Relaxed structures: P-3m1 BaMg2Bi2(10-11) on C2/c LiTa3O8(010)

2 cells of BaMg2Bi2(10-11) on 2 of LiTa3O8(010), with [1-210] along [001]; the film is strained by +3.6% and +1.1% in the plane and −0.8% along its normal. The learned potential PET-MAD placed the film on the substrate, for up to three pairs of terminations. DFT then relaxed up to 6 Å on each side of the interface, with the rest of the substrate held and the rest of the film rigid, and the same atoms of each slab alone.

The strained slab of P-3m1 BaMg2Bi2(10-11) alone (12 Ba, 24 Bi and 24 Mg atoms), relaxed in r2SCAN+rVV10:
60
Lattice="5.0269 0 0 -0.2524 18.7675 0 0 0 33.6" pbc="T T F"
Mg 0.081 3.013 7.015
Mg 2.468 12.397 7.015
Bi 2.583 4.459 7.206
Bi -0.057 13.843 7.206
Ba 0.029 7.068 7.511
Ba 2.416 16.451 7.511
Bi 0.115 0.251 7.665
Bi 2.502 9.635 7.665
Mg 2.614 1.663 8.593
Mg -0.026 11.046 8.593
Mg 2.571 4.893 10.152
Mg -0.068 14.277 10.152
Bi 0.042 6.38 10.959
Bi 2.43 15.763 10.959
Ba 2.518 9.014 11.214
Ba -0.122 18.398 11.214
Bi 2.614 2.233 11.479
Bi -0.026 11.617 11.479
Mg 0.084 3.716 12.282
Mg 2.471 13.1 12.282
Mg 0.035 6.834 13.904
Mg 2.422 16.218 13.904
Bi 2.531 8.316 14.707
Bi -0.108 17.7 14.707
Ba 2.622 1.552 14.952
Ba -0.018 10.936 14.952
Bi 0.074 4.172 15.198
Bi 2.462 13.556 15.198
Mg 2.572 5.655 16.001
Mg -0.068 15.039 16.001
Mg 2.522 8.773 17.622
Mg -0.118 18.157 17.622
Bi 2.631 0.871 18.425
Bi -0.008 10.255 18.425
Ba 0.082 3.491 18.671
Ba 2.47 12.875 18.671
Bi 2.562 6.111 18.917
Bi -0.078 15.495 18.917
Mg 0.032 7.594 19.72
Mg 2.419 16.978 19.72
Mg 2.622 1.328 21.341
Mg -0.018 10.712 21.341
Bi 0.092 2.81 22.144
Bi 2.479 12.194 22.144
Ba 2.57 5.43 22.39
Ba -0.07 14.814 22.39
Bi 0.023 8.065 22.66
Bi 2.411 17.449 22.66
Mg 0.136 0.175 23.484
Mg 2.524 9.559 23.484
Mg 0.095 3.392 25.034
Mg 2.482 12.776 25.034
Bi 2.591 4.782 25.919
Bi -0.049 14.166 25.919
Ba 0.039 7.354 26.13
Ba 2.427 16.738 26.13
Bi 0.123 0.612 26.404
Bi 2.51 9.996 26.404
Mg 2.624 2.046 26.596
Mg -0.015 11.43 26.596
